Relaxed structures from a DFT study of Fe on In's site in InAl7N8 (Cm)

They can include metastable forms and reference structures, such as a clean host or a free molecule. Learned potentials proposed many of the starting structures, and made any amorphous part.

A periodic cell (Al28FeIn3N32, charge -1, atomic moments summing to 3.7 μB), relaxed in r2SCAN:
64
Lattice="-5.0701 6.3149 5.4776 5.0701 6.3149 -5.4776 -5.1002 6.3149 -5.4806" pbc="T T T"
Al -0.035 11.057 -8.244
N -0.728 9.487 -7.449
Al -2.618 9.48 -7.311
Al -2.511 12.63 -7.305
N -0.594 12.63 -7.283
Al -2.619 15.78 -7.31
N -3.025 6.314 -5.453
N 1.88 6.315 -5.452
N -3.158 9.485 -5.455
In -0.002 9.474 -5.484
N 2.114 9.463 -5.467
In -5.088 12.629 -5.487
N -2.973 12.63 -5.468
N -3.16 15.775 -5.454
Al -0.063 6.316 -5.444
Al -5.114 9.429 -5.446
Al -0.031 12.63 -5.43
Al -5.116 15.83 -5.447
N -0.693 7.79 -4.472
N -5.723 7.949 -4.512
Al -2.588 7.873 -4.533
Al 2.581 7.866 -4.541
N -5.746 10.928 -4.478
Al -2.54 11.052 -4.514
Al -2.54 14.208 -4.514
N -5.746 14.331 -4.477
N -5.72 17.31 -4.51
N -0.659 11.163 -4.446
Al -5.106 7.888 -2.768
N -3.186 4.716 -2.706
Al -0.018 4.751 -2.738
N 1.904 4.761 -2.724
N -3.188 7.914 -2.705
Al -0.019 7.878 -2.738
N 1.903 7.869 -2.722
Al -5.111 11.03 -2.726
N -3.192 11.036 -2.708
Al -0.023 11.094 -2.677
Al -5.11 14.228 -2.726
N -3.191 14.224 -2.707
N -0.716 6.314 -1.967
N -5.799 9.457 -1.971
N -0.723 12.631 -1.9
Al -2.5 3.159 -1.825
N -0.579 3.167 -1.82
Al -2.61 6.315 -1.83
Al -2.501 9.471 -1.825
N -0.58 9.463 -1.82
Al -7.637 12.629 -1.789
N -5.688 12.63 -1.826
Al -2.586 12.629 -1.803
N -3.144 6.315 0.032
In -5.073 9.47 -0.007
N -2.957 9.482 0.011
Fe -10.128 12.63 -0.036
Al -7.656 11.071 0.944
Al -2.487 11.079 0.936
Al -2.527 4.727 0.96
N -5.729 7.782 1.031
Al -2.527 7.903 0.96
N -5.761 11.155 1.006
N -3.172 4.748 2.765
Al -5.091 7.852 2.8
N -3.17 7.882 2.765

A periodic cell (Al28FeIn3N32, charge +1), relaxed in r2SCAN:
64
Lattice="-5.0701 6.3149 5.4776 5.0701 6.3149 -5.4776 -5.1002 6.3149 -5.4806" pbc="T T T"
Fe -0.034 12.633 -10.945
Al -0.017 11.081 -8.204
N -0.726 9.511 -7.465
Al -2.617 9.494 -7.317
Al -2.528 12.635 -7.303
N -0.602 12.633 -7.273
Al -2.62 15.775 -7.318
N -3.236 6.321 -5.464
Al -0.061 6.321 -5.454
N 1.87 6.319 -5.451
Al -5.099 9.461 -5.481
N -3.166 9.492 -5.46
In -0.023 9.488 -5.476
N 2.109 9.457 -5.459
N -2.99 12.634 -5.473
N -3.166 15.777 -5.459
Al -0.028 12.633 -5.413
N -5.678 7.823 -4.579
N -5.68 17.443 -4.579
N -0.733 7.78 -4.493
Al -2.616 7.91 -4.522
Al 2.527 7.862 -4.548
N -5.75 10.904 -4.468
Al -2.554 11.069 -4.512
Al -2.554 14.2 -4.513
N -5.749 14.363 -4.467
N -0.67 11.182 -4.411
N -3.191 4.723 -2.705
Al -0.033 4.768 -2.748
N 1.904 4.765 -2.741
Al -5.09 7.872 -2.726
N -3.193 7.916 -2.704
Al -0.034 7.874 -2.746
N 1.903 7.874 -2.742
Al -5.112 11.033 -2.717
N -3.18 11.055 -2.695
Al 0.001 11.054 -2.674
Al -5.11 14.234 -2.716
N -3.178 14.214 -2.696
N -0.715 6.32 -1.962
N -5.799 9.442 -1.988
Al -2.507 3.162 -1.82
N -0.585 3.178 -1.822
Al -2.6 6.32 -1.819
Al -2.509 9.477 -1.82
N -0.588 9.463 -1.821
Al -7.652 12.635 -1.833
N -5.724 12.634 -1.81
Al -2.611 12.634 -1.781
N -0.634 12.635 -1.722
N -3.142 6.32 0.037
In -0.004 6.319 0.003
In -5.095 9.467 0.001
N -2.963 9.495 0.019
Al 0.001 9.491 0
Al -2.544 11.091 0.929
Al -2.534 4.728 0.961
Al -2.533 7.911 0.962
Al -7.686 11.045 0.954
N -5.803 11.176 0.984
N -5.739 7.772 1.065
N -3.171 4.748 2.77
Al -5.069 7.9 2.802
N -3.171 7.893 2.77

A periodic cell (Al28FeIn3N32, charge +1, atomic moments summing to 1.9 μB), relaxed in r2SCAN:
64
Lattice="-5.0701 6.3149 5.4776 5.0701 6.3149 -5.4776 -5.1002 6.3149 -5.4806" pbc="T T T"
Al -0.014 11.073 -8.193
N -0.723 9.501 -7.463
Al -2.615 9.483 -7.319
Al -2.522 12.629 -7.299
N -0.597 12.628 -7.272
Al -2.611 15.776 -7.318
N -3.239 6.317 -5.479
Al -0.047 6.314 -5.457
N 1.89 6.318 -5.458
N 2.129 9.447 -5.461
Al -5.095 9.455 -5.481
N -3.163 9.48 -5.461
In -0.008 9.47 -5.484
In -5.096 12.63 -5.476
N -2.984 12.63 -5.472
Al -5.092 15.808 -5.481
N -3.16 15.78 -5.461
Al -0.022 12.627 -5.422
N -5.661 7.827 -4.526
N -0.724 7.768 -4.491
Al -2.605 7.908 -4.518
Al 2.545 7.856 -4.541
N -5.739 10.901 -4.468
Al -2.547 11.061 -4.518
Al -2.547 14.198 -4.517
N -5.74 14.36 -4.471
N -5.675 17.44 -4.546
N -0.662 11.163 -4.443
N -3.185 4.72 -2.702
Al -0.025 4.76 -2.742
N 1.909 4.761 -2.739
Al -5.081 7.874 -2.701
N -3.181 7.911 -2.701
Al -0.023 7.866 -2.743
N 1.914 7.869 -2.74
Al -5.105 11.033 -2.716
N -3.173 11.049 -2.701
Al 0.011 11.048 -2.708
Al -5.107 14.227 -2.719
N -3.176 14.211 -2.702
N -0.706 6.314 -1.959
N -5.79 9.447 -1.976
Al -2.497 3.151 -1.826
N -0.577 3.161 -1.826
Al -2.59 6.314 -1.816
Al -2.494 9.48 -1.825
N -0.574 9.464 -1.827
Al -7.655 12.632 -1.843
N -5.724 12.631 -1.809
Al -2.595 12.631 -1.799
N -0.618 12.615 -1.804
N -3.135 6.314 0.037
In -5.078 9.472 0.004
N -2.943 9.498 0.017
Fe -0.022 12.639 -0.01
Al -2.532 11.092 0.937
Al -2.521 4.721 0.957
N -5.733 7.774 1.04
Al -2.523 7.909 0.956
Al -7.679 11.041 0.959
N -5.795 11.176 0.988
N -3.162 4.741 2.759
Al -5.065 7.886 2.778
N -3.168 7.889 2.758

A periodic cell (Al28FeIn3N32, charge +1, atomic moments summing to 3.7 μB), relaxed in r2SCAN:
64
Lattice="-5.0701 6.3149 5.4776 5.0701 6.3149 -5.4776 -5.1002 6.3149 -5.4806" pbc="T T T"
Al -0.027 11.075 -8.202
N -0.721 9.498 -7.463
Al -2.613 9.485 -7.319
Al -2.523 12.629 -7.301
N -0.599 12.632 -7.275
Al -2.614 15.777 -7.318
Fe -5.094 6.323 -5.475
Al -0.048 6.32 -5.456
N 1.886 6.31 -5.456
N -3.173 6.362 -5.49
N 2.134 9.444 -5.46
Al -5.083 9.459 -5.477
N -3.155 9.487 -5.461
In 0 9.477 -5.487
In -5.098 12.629 -5.477
N -2.985 12.634 -5.472
N -3.171 15.791 -5.46
Al -0.022 12.625 -5.423
N -5.728 17.415 -4.55
N -5.665 7.843 -4.521
N -0.704 7.78 -4.488
Al 2.533 7.849 -4.536
Al -2.583 7.917 -4.522
N -5.739 10.9 -4.467
Al -2.543 11.064 -4.52
Al -2.55 14.203 -4.518
N -5.745 14.357 -4.471
N -0.659 11.165 -4.439
N -3.193 4.72 -2.712
Al -0.029 4.759 -2.74
N 1.9 4.759 -2.734
Al -5.077 7.879 -2.702
N -3.181 7.912 -2.707
Al -0.025 7.867 -2.741
N 1.908 7.869 -2.733
Al -5.099 11.029 -2.717
N -3.172 11.043 -2.704
Al 0.005 11.046 -2.703
Al -5.1 14.229 -2.721
N -3.168 14.207 -2.701
N -0.712 6.312 -1.959
N -5.793 9.447 -1.977
Al -2.497 3.152 -1.827
N -0.577 3.157 -1.821
Al -2.597 6.315 -1.822
Al -2.5 9.473 -1.823
N -0.579 9.461 -1.826
Al -7.629 12.638 -1.848
N -5.703 12.63 -1.817
Al -2.594 12.617 -1.796
N -0.634 12.602 -1.798
N -3.136 6.31 0.034
In -5.089 9.466 0.005
N -2.963 9.486 0.012
Al -0.009 9.495 -0.002
Al -2.551 11.074 0.937
Al -2.521 4.721 0.958
N -5.736 7.768 1.047
Al -2.529 7.905 0.953
Al -7.674 11.054 0.952
N -5.793 11.177 0.988
N -3.162 4.745 2.764
Al -5.063 7.879 2.785
N -3.164 7.889 2.759

A periodic cell (Al28FeIn3N32, charge +3, atomic moments summing to 1.8 μB), relaxed in r2SCAN:
64
Lattice="-5.0701 6.3149 5.4776 5.0701 6.3149 -5.4776 -5.1002 6.3149 -5.4806" pbc="T T T"
Al 0.005 11.084 -8.16
N -0.715 9.513 -7.475
Al -2.602 9.495 -7.325
Al -2.527 12.63 -7.299
N -0.6 12.63 -7.275
Al -2.602 15.764 -7.325
Fe -5.092 6.315 -5.467
N -3.301 6.315 -5.466
Al -0.069 6.315 -5.462
N 1.863 6.315 -5.453
N 2.123 9.447 -5.46
N -3.156 9.491 -5.466
In -0.017 9.487 -5.481
In -5.096 12.629 -5.477
N -2.984 12.63 -5.474
N -3.156 15.769 -5.465
N -5.652 7.773 -4.617
N -5.652 17.487 -4.617
N -0.734 7.773 -4.503
Al 2.474 7.855 -4.55
Al -2.596 7.956 -4.498
N -5.738 10.891 -4.467
Al -2.542 11.076 -4.511
Al -2.542 14.184 -4.511
N -5.738 14.368 -4.467
N -0.657 11.181 -4.405
Al -0.029 4.772 -2.751
Al -0.029 7.857 -2.751
N -3.186 4.719 -2.708
N 1.913 4.763 -2.748
Al -5.065 7.861 -2.682
N -3.186 7.911 -2.708
N 1.913 7.867 -2.748
Al -5.1 11.024 -2.719
Al 0.032 11.001 -2.696
N -3.164 11.052 -2.694
Al -5.1 14.235 -2.719
N -3.164 14.207 -2.694
N -0.706 6.315 -1.96
N -5.785 9.431 -1.997
Al -7.626 12.63 -1.898
Al -2.499 3.154 -1.82
N -0.58 3.176 -1.826
Al -2.585 6.315 -1.815
Al -2.5 9.476 -1.82
N -0.58 9.453 -1.826
N -5.72 12.63 -1.814
Al -2.669 12.63 -1.781
N -0.598 12.63 -1.657
Al 0.031 3.187 -0.034
N -3.131 6.315 0.036
Al 0.031 9.443 -0.034
In -5.088 9.458 -0.004
N -2.947 9.498 0.018
Al -5.08 6.315 0.068
Al -2.596 11.09 0.928
Al -2.521 4.724 0.95
Al -2.521 7.906 0.95
Al -7.666 10.988 0.979
N -5.804 11.171 0.975
N -5.727 7.763 1.073
N -3.158 4.738 2.768
Al -5.038 7.943 2.782
N -3.158 7.891 2.768

A periodic cell (Al28FeIn3N32, charge -3, atomic moments summing to 2.4 μB), relaxed in r2SCAN:
64
Lattice="-5.0701 6.3149 5.4776 5.0701 6.3149 -5.4776 -5.1002 6.3149 -5.4806" pbc="T T T"
Al -0.044 11.069 -8.244
N -0.726 9.502 -7.425
Al -2.61 9.481 -7.315
Al -2.506 12.629 -7.294
Al -2.61 15.778 -7.315
N -0.59 12.629 -7.245
Al -0.118 6.314 -5.451
Al -5.095 9.326 -5.48
N 2.111 9.438 -5.482
In -0.002 9.495 -5.453
In -5.081 12.631 -5.479
N -2.963 12.629 -5.458
Al -5.095 15.932 -5.479
N -2.915 6.315 -5.377
N 1.819 6.315 -5.442
N -3.128 9.491 -5.447
Al -0.021 12.63 -5.382
N -3.127 15.769 -5.448
N -0.682 7.799 -4.458
Al 2.599 7.839 -4.55
N -5.729 7.9 -4.486
Al -2.576 7.89 -4.515
N -5.724 10.893 -4.516
Al -2.523 11.057 -4.492
Al -2.526 14.201 -4.491
N -5.726 14.366 -4.516
N -5.729 17.357 -4.486
N -0.638 11.168 -4.39
Al -5.115 7.875 -2.765
N -3.194 4.715 -2.693
Al -0.016 4.748 -2.727
N 1.904 4.768 -2.713
N -3.195 7.916 -2.694
Al -0.016 7.882 -2.726
N 1.904 7.861 -2.712
Al -5.161 11.018 -2.739
N -3.253 11.019 -2.724
Al -5.163 14.241 -2.74
N -3.255 14.24 -2.723
Al 0.019 11.141 -2.532
N -0.712 6.315 -1.96
N -0.94 12.63 -1.965
N -5.796 9.442 -1.947
Al -2.512 3.142 -1.832
N -0.606 3.19 -1.831
Al -2.605 6.316 -1.833
N -0.604 9.441 -1.83
Al -2.511 9.487 -1.833
Al -7.772 12.63 -1.774
N -5.728 12.63 -1.842
Al -2.718 12.629 -1.804
N -3.126 6.314 0.025
In -5.072 9.449 0.025
N -2.959 9.507 -0.005
Al -2.499 4.699 0.929
Al -2.5 7.931 0.929
Al -2.472 11.105 0.927
Al -7.648 11.055 0.964
N -5.753 11.144 1.019
N -5.71 7.777 1.087
N -3.11 4.701 2.701
N -3.111 7.93 2.7
Al -5.052 7.804 2.945
Fe -4.782 6.317 5.046

A periodic cell (Al28FeIn3N32, charge -2, atomic moments summing to 2.7 μB), relaxed in r2SCAN:
64
Lattice="-5.0701 6.3149 5.4776 5.0701 6.3149 -5.4776 -5.1002 6.3149 -5.4806" pbc="T T T"
Al -0.042 11.059 -8.25
N -0.732 9.482 -7.442
Al -2.622 9.472 -7.31
Al -2.515 12.629 -7.307
N -0.598 12.63 -7.275
Al -2.622 15.787 -7.31
N -2.875 6.314 -5.47
N 1.857 6.315 -5.454
N -3.163 9.482 -5.455
In -0.006 9.475 -5.479
N 2.106 9.463 -5.473
In -5.094 12.629 -5.484
N -2.98 12.63 -5.47
N -3.164 15.779 -5.454
Al -0.093 6.315 -5.444
Al -5.125 9.402 -5.44
Al -0.035 12.629 -5.427
Al -5.126 15.857 -5.441
N -0.681 7.8 -4.456
N -5.748 7.949 -4.488
Al -2.588 7.867 -4.543
Al 2.578 7.857 -4.546
N -5.75 10.927 -4.48
Al -2.546 11.05 -4.518
N -0.666 11.162 -4.45
Al -2.547 14.209 -4.518
N -5.751 14.332 -4.48
N -5.745 17.312 -4.491
Al -5.113 7.886 -2.771
N -3.189 4.715 -2.706
Al -0.017 4.746 -2.725
N 1.9 4.757 -2.716
N -3.19 7.915 -2.707
Al -0.018 7.884 -2.726
N 1.899 7.872 -2.714
Al -5.111 11.029 -2.729
N -3.195 11.032 -2.715
Al -0.029 11.105 -2.664
Al -5.111 14.229 -2.729
N -3.195 14.228 -2.715
N -0.717 6.314 -1.961
N -5.803 9.462 -1.962
N -0.74 12.63 -1.921
Al -2.503 3.156 -1.827
N -0.585 3.163 -1.816
Al -2.61 6.315 -1.838
Al -2.503 9.473 -1.828
N -0.586 9.467 -1.818
Al -7.637 12.629 -1.796
N -5.68 12.629 -1.844
Al -2.584 12.63 -1.796
N -3.145 6.315 0.028
In -5.076 9.468 0.001
N -2.964 9.481 0.004
Fe -9.978 12.635 -0.046
Al -7.657 11.077 0.936
Al -2.49 11.088 0.93
Al -2.53 4.72 0.956
N -5.736 7.781 1.027
Al -2.531 7.909 0.957
N -5.75 11.144 1.022
N -3.172 4.746 2.753
Al -5.099 7.84 2.814
N -3.172 7.883 2.754

A periodic cell (Al28FeIn3N32, atomic moments summing to 4.5 μB), relaxed in r2SCAN:
64
Lattice="-5.0701 6.3149 5.4776 5.0701 6.3149 -5.4776 -5.1002 6.3149 -5.4806" pbc="T T T"
Al -0.027 11.055 -8.22
N -0.726 9.489 -7.451
Al -2.617 9.479 -7.312
Al -2.518 12.629 -7.307
N -0.596 12.629 -7.29
Al -2.617 15.78 -7.313
Fe -5.088 6.315 -5.476
N -3.111 6.317 -5.471
N 1.897 6.315 -5.452
Al -5.111 9.454 -5.458
N -3.163 9.481 -5.456
In -0.007 9.477 -5.481
N 2.116 9.462 -5.467
In -5.094 12.629 -5.485
N -2.979 12.631 -5.475
Al -5.112 15.805 -5.457
N -3.165 15.78 -5.457
Al -0.04 6.316 -5.447
Al -0.029 12.63 -5.434
N -0.698 7.78 -4.481
N -5.706 7.91 -4.527
Al -2.585 7.889 -4.532
Al 2.558 7.871 -4.542
N -5.747 10.924 -4.467
Al -2.546 11.058 -4.52
Al -2.546 14.205 -4.52
N -5.747 14.335 -4.466
N -5.708 17.35 -4.528
N -0.664 11.169 -4.443
N -3.187 4.718 -2.712
Al -0.022 4.755 -2.739
N 1.906 4.756 -2.731
Al -5.097 7.889 -2.741
N -3.187 7.913 -2.712
Al -0.021 7.874 -2.738
N 1.907 7.873 -2.731
Al -5.103 11.034 -2.72
N -3.177 11.042 -2.705
Al -0.01 11.071 -2.692
Al -5.103 14.226 -2.718
N -3.177 14.215 -2.706
N -0.713 6.315 -1.964
N -5.796 9.457 -1.973
Al -2.501 3.158 -1.827
N -0.58 3.165 -1.82
Al -2.602 6.315 -1.829
Al -2.499 9.47 -1.825
N -0.578 9.465 -1.821
Al -7.626 12.631 -1.817
N -5.695 12.629 -1.813
Al -2.584 12.629 -1.801
N -0.67 12.629 -1.838
N -3.143 6.314 0.029
In -5.079 9.467 -0.001
N -2.957 9.481 0.012
Al -7.657 11.058 0.944
Al -2.514 11.072 0.936
Al -2.529 4.728 0.96
N -5.734 7.774 1.035
Al -2.529 7.9 0.96
N -5.77 11.167 0.996
N -3.168 4.749 2.767
Al -5.082 7.873 2.787
N -3.17 7.882 2.766

A periodic cell (Al28FeIn3N32, charge +2, atomic moments summing to 0.9 μB), relaxed in r2SCAN:
64
Lattice="-5.0701 6.3149 5.4776 5.0701 6.3149 -5.4776 -5.1002 6.3149 -5.4806" pbc="T T T"
Fe -0.035 12.634 -10.942
Al -0.015 11.087 -8.183
N -0.724 9.516 -7.47
Al -2.613 9.496 -7.321
Al -2.532 12.634 -7.299
N -0.606 12.635 -7.274
Al -2.614 15.772 -7.321
N -3.281 6.32 -5.455
Al -0.072 6.319 -5.457
N -3.158 9.491 -5.461
In -0.024 9.49 -5.478
N 2.115 9.451 -5.457
N -2.99 12.634 -5.471
N -3.159 15.777 -5.461
N 1.859 6.32 -5.448
Al -0.023 12.634 -5.411
N -5.658 7.809 -4.614
N -5.656 17.46 -4.613
N -0.738 7.779 -4.496
Al -2.609 7.933 -4.502
Al 2.501 7.858 -4.546
N -5.747 10.902 -4.468
Al -2.552 11.074 -4.509
Al -2.552 14.194 -4.509
N -5.747 14.366 -4.468
N -0.667 11.185 -4.405
N -3.197 4.722 -2.702
Al -0.035 4.771 -2.746
N 1.905 4.766 -2.744
Al -5.086 7.868 -2.707
N -3.198 7.918 -2.701
Al -0.035 7.868 -2.746
N 1.904 7.872 -2.744
Al -5.112 11.032 -2.718
Al 0.013 11.037 -2.681
N -3.179 11.056 -2.693
Al -5.112 14.236 -2.718
N -3.179 14.213 -2.693
N -0.716 6.319 -1.96
N -5.796 9.438 -1.992
Al -7.651 12.634 -1.858
Al -2.508 3.158 -1.819
N -0.587 3.176 -1.825
Al -2.598 6.32 -1.815
Al -2.508 9.481 -1.819
N -0.587 9.463 -1.826
N -5.732 12.634 -1.81
Al -2.649 12.634 -1.778
N -0.639 12.636 -1.679
Al 0.018 3.177 -0.021
N -3.141 6.32 0.039
In -0.004 6.319 0.003
In -5.094 9.464 -0.001
N -2.955 9.503 0.022
Al 0.017 9.462 -0.021
Al -2.568 11.097 0.932
Al -2.53 4.727 0.958
Al -2.53 7.912 0.958
Al -7.679 11.021 0.975
N -5.807 11.175 0.982
N -5.737 7.769 1.072
N -3.169 4.745 2.77
Al -5.056 7.918 2.796
N -3.169 7.894 2.771

A periodic cell (Al28FeIn3N32, charge +2, atomic moments summing to 2.8 μB), relaxed in r2SCAN:
64
Lattice="-5.0701 6.3149 5.4776 5.0701 6.3149 -5.4776 -5.1002 6.3149 -5.4806" pbc="T T T"
Al -0.015 11.084 -8.161
N -0.727 9.509 -7.46
Al -2.617 9.493 -7.32
Al -2.534 12.634 -7.292
N -0.609 12.634 -7.263
Al -2.617 15.775 -7.32
N -3.276 6.32 -5.48
Al -0.066 6.32 -5.459
N 1.872 6.319 -5.456
Fe 5.054 6.32 -5.479
N 2.123 9.445 -5.456
N -3.168 9.487 -5.461
In -0.016 9.481 -5.477
In -5.105 12.634 -5.474
N -2.996 12.635 -5.467
N -3.169 15.782 -5.461
Al -0.025 12.635 -5.413
N -5.668 7.797 -4.543
N -0.74 7.773 -4.493
Al -2.612 7.94 -4.5
Al 2.5 7.855 -4.536
N -5.747 10.896 -4.468
Al -2.553 11.072 -4.515
Al -2.553 14.197 -4.515
N -5.747 14.372 -4.467
N -5.668 17.472 -4.543
N -0.668 11.175 -4.43
N -3.194 4.722 -2.699
Al -0.039 4.771 -2.74
N 1.899 4.768 -2.738
Al -5.086 7.87 -2.683
N -3.194 7.917 -2.698
Al -0.039 7.869 -2.74
N 1.9 7.871 -2.738
Al -5.111 11.031 -2.717
Al 0.01 11.042 -2.706
N -3.176 11.057 -2.696
Al -5.111 14.237 -2.716
N -3.176 14.212 -2.697
N -0.718 6.32 -1.954
N -5.797 9.444 -1.983
Al -7.652 12.634 -1.877
Al -2.505 3.154 -1.82
N -0.586 3.168 -1.826
Al -2.598 6.32 -1.811
Al -2.505 9.486 -1.819
N -0.586 9.472 -1.825
N -5.733 12.634 -1.811
Al -2.622 12.635 -1.793
N -0.605 12.634 -1.769
Al 0.011 3.162 -0.017
N -3.139 6.32 0.04
In -5.088 9.473 0
N -2.947 9.509 0.022
Al 0.01 9.477 -0.016
Al -2.57 11.099 0.943
Al -2.53 4.725 0.955
N -5.738 7.78 1.048
Al -2.53 7.915 0.956
Al -7.682 11.014 0.976
N -5.81 11.181 0.985
N -3.169 4.742 2.761
Al -5.06 7.912 2.772
N -3.169 7.897 2.762

A periodic cell (Al56FeIn7N64, charge -1, atomic moments summing to 3.7 μB), relaxed in r2SCAN:
128
Lattice="-10.1702 -6.3149 -0.003 10.1702 -6.3149 0.003 0.0301 -6.3149 10.9582" pbc="T T T"
In -5.079 -9.47 0.007
N -2.965 -9.482 0.01
Al -0.025 -9.529 0.044
N 1.929 -9.467 0.025
Fe -10.163 -6.314 -0.002
Al -5.131 -6.315 0.033
N -3.162 -6.315 0.032
In -0.002 -6.316 0.006
N 2.109 -6.315 0.009
Al 5.06 -6.315 0.039
N 6.99 -6.315 0.03
In -5.079 -3.16 0.007
N 1.929 -3.163 0.025
N -2.964 -3.148 0.01
Al -0.025 -3.102 0.044
Al -2.498 -11.077 0.945
Al 2.499 -11.083 0.93
Al -7.671 -7.863 0.927
Al 7.673 -7.868 0.947
N -0.639 -11.005 0.998
N -0.656 -8.023 1.011
Al -2.534 -7.904 0.954
Al 2.541 -7.898 0.954
N -5.764 -7.78 1.013
N 4.419 -7.78 1.02
N -5.764 -4.85 1.013
N 4.418 -4.85 1.02
Al -2.534 -4.726 0.954
Al 2.541 -4.733 0.954
N -0.656 -4.607 1.011
N -0.638 -1.625 0.998
Al -0.008 -11.056 2.727
Al -5.101 -7.875 2.748
Al 10.162 -7.889 2.731
N -3.177 -11.073 2.762
Al 5.069 -11.07 2.751
N 1.911 -11.036 2.766
N -8.259 -7.91 2.763
N -3.179 -7.877 2.764
Al -0.01 -7.921 2.754
N 1.905 -7.913 2.766
Al 5.081 -7.875 2.757
N 6.994 -7.872 2.765
N -3.18 -4.753 2.764
Al 5.08 -4.755 2.757
Al -0.01 -4.71 2.755
N 1.905 -4.717 2.766
N -0.704 -9.483 3.523
N -5.791 -6.315 3.528
N 4.377 -6.315 3.527
N -0.703 -3.148 3.524
Al -7.579 -9.465 3.646
Al -2.592 -9.479 3.647
Al 2.591 -9.48 3.648
Al 2.487 -6.315 3.649
Al -2.483 -12.63 3.651
N -0.568 -12.63 3.683
Al 2.485 -12.63 3.651
N -5.654 -9.471 3.664
N 4.516 -9.474 3.667
Al 7.578 -9.466 3.65
Al -2.492 -6.315 3.653
N -0.57 -6.315 3.666
In -5.063 -12.63 5.476
N -2.951 -12.63 5.487
Al -0.006 -12.63 5.521
N 1.949 -12.63 5.511
In -10.149 -9.473 5.478
N -8.035 -9.468 5.481
Al -5.089 -9.472 5.514
N -3.136 -9.469 5.507
In 0.021 -9.471 5.48
N 2.135 -9.476 5.484
Al 5.081 -9.472 5.517
N 7.034 -9.475 5.51
In -5.057 -6.315 5.479
N -2.945 -6.315 5.487
Al -0.004 -6.315 5.527
N 1.949 -6.315 5.503
Al -2.52 -14.207 6.437
Al 2.567 -14.21 6.44
Al -2.52 -11.051 6.437
Al 7.661 -11.055 6.449
Al -7.607 -11.046 6.433
Al 2.568 -11.049 6.44
Al -2.509 -7.889 6.446
Al 2.563 -7.898 6.436
N -0.642 -14.096 6.501
N -0.642 -11.163 6.501
N -5.725 -10.937 6.492
N 4.449 -10.938 6.5
N -5.722 -8.007 6.497
N 4.445 -8.007 6.495
N -0.632 -7.78 6.51
N -0.633 -4.849 6.511
N -3.164 -14.229 8.244
Al 0.005 -14.195 8.247
N 1.922 -14.19 8.245
Al 5.103 -14.222 8.245
N -8.236 -11.061 8.231
Al 0.005 -11.064 8.247
N 1.922 -11.069 8.244
Al -5.083 -11.036 8.238
N -3.163 -11.031 8.245
Al 5.104 -11.037 8.245
N 1.934 -7.884 8.234
Al 5.087 -7.909 8.241
N 7.019 -11.04 8.253
N -3.151 -7.905 8.25
Al 0.016 -7.854 8.277
Al 0.015 -4.776 8.277
N -0.699 -12.63 9.008
N -5.772 -9.469 9.005
N 4.398 -9.476 9.007
Al -2.47 -15.791 9.139
N -0.556 -15.786 9.145
Al 2.503 -15.79 9.137
Al -7.595 -12.63 9.149
N -5.651 -12.63 9.138
Al -2.59 -12.63 9.136
Al 2.603 -12.63 9.136
N 4.52 -12.629 9.144
Al -2.47 -9.468 9.139
N -0.556 -9.473 9.145
Al 2.504 -9.47 9.137
N -0.65 -6.314 9.072
Al 7.645 -12.63 9.168
N -8.075 -12.631 10.94
